Relaxed surfaces of TaC6Zr6Bi2In3 (P-3m1)

Miller indices refer to the conventional cell with roughly a = 3.3 Å, c = 33.3 Å. A slab's termination, or an adsorbate's site, needn't be the most stable one. Unless it was free, the lattice is the bulk crystal's, which may come from another functional.

A (01-18) slab (10 Bi, 30 C, 15 In, 5 Ta and 30 Zr atoms), relaxed in r2SCAN+rVV10 with the first 18 atoms held:
90
Lattice="3.3163 0 0 0 40.5205 0 0 0 25.2878" pbc="T T F"
Bi 1.658 12.418 12.231
Zr 0 30.735 12.406
C 1.658 32.252 12.525
Zr 0 33.992 12.489
C 1.658 35.627 12.526
C 1.658 38.975 12.546
Ta 0 0 12.644
In 0 16.919 12.619
In 0 20.26 12.644
Zr 0 37.266 12.56
C 1.658 1.546 12.742
Zr 0 3.254 12.728
In 0 23.601 12.668
C 1.658 4.893 12.762
Zr 0 6.529 12.799
C 1.658 8.269 12.763
Zr 0 9.785 12.881
Bi 1.658 28.103 13.056
Bi 1.658 8.9 7.259
Bi 1.658 24.988 7.565
Zr 0 27.646 7.579
C 1.658 29.08 7.706
Zr 0 30.862 7.847
C 1.658 32.448 7.785
Zr 0 34.122 7.924
C 1.658 35.833 7.919
C 1.658 1.614 8.048
C 1.658 4.911 8.044
In 0 14.497 8.047
In 0 20.687 8.014
Zr 0 3.197 8.135
Zr 0 6.379 8.099
C 1.658 38.856 8.079
Zr 0 40.493 8.133
In 0 17.591 8.182
Ta 0 37.329 8.186
Bi 0 10.742 9.751
In 1.658 22.638 9.96
Zr 1.658 29.12 10.023
C 0 30.67 10.111
C 0 34.036 10.149
Zr 1.658 32.378 10.156
C 0 37.359 10.225
Zr 1.658 35.633 10.268
Zr 1.658 1.62 10.419
C 0 3.245 10.365
Zr 1.658 4.881 10.437
C 0 6.606 10.351
In 1.658 18.989 10.441
Bi 0 26.405 10.401
Ta 1.658 38.951 10.376
C 0 40.45 10.362
Zr 1.658 8.121 10.47
In 1.658 15.389 10.555
In 1.658 25.132 14.733
In 1.658 21.531 14.847
Zr 1.658 32.399 14.818
C 0 0.07 14.926
Ta 1.658 1.57 14.912
Bi 0 14.115 14.887
C 0 33.915 14.937
Zr 1.658 35.64 14.851
C 0 37.275 14.923
Zr 1.658 38.901 14.869
Zr 1.658 4.887 15.02
C 0 3.161 15.063
C 0 6.485 15.138
Zr 1.658 8.143 15.131
C 0 9.851 15.177
Zr 1.658 11.401 15.265
In 1.658 17.883 15.328
Bi 0 29.778 15.537
Ta 0 3.191 17.102
In 0 22.929 17.106
Zr 0 0.028 17.155
C 1.658 1.665 17.209
In 0 26.024 17.241
Zr 0 34.141 17.189
C 1.658 35.61 17.244
Zr 0 37.323 17.153
C 1.658 38.907 17.24
In 0 19.834 17.274
C 1.658 4.688 17.369
Zr 0 6.398 17.364
Zr 0 9.658 17.441
C 1.658 8.073 17.503
C 1.658 11.441 17.582
Zr 0 12.875 17.709
Bi 1.658 15.532 17.723
Bi 1.658 31.62 18.029
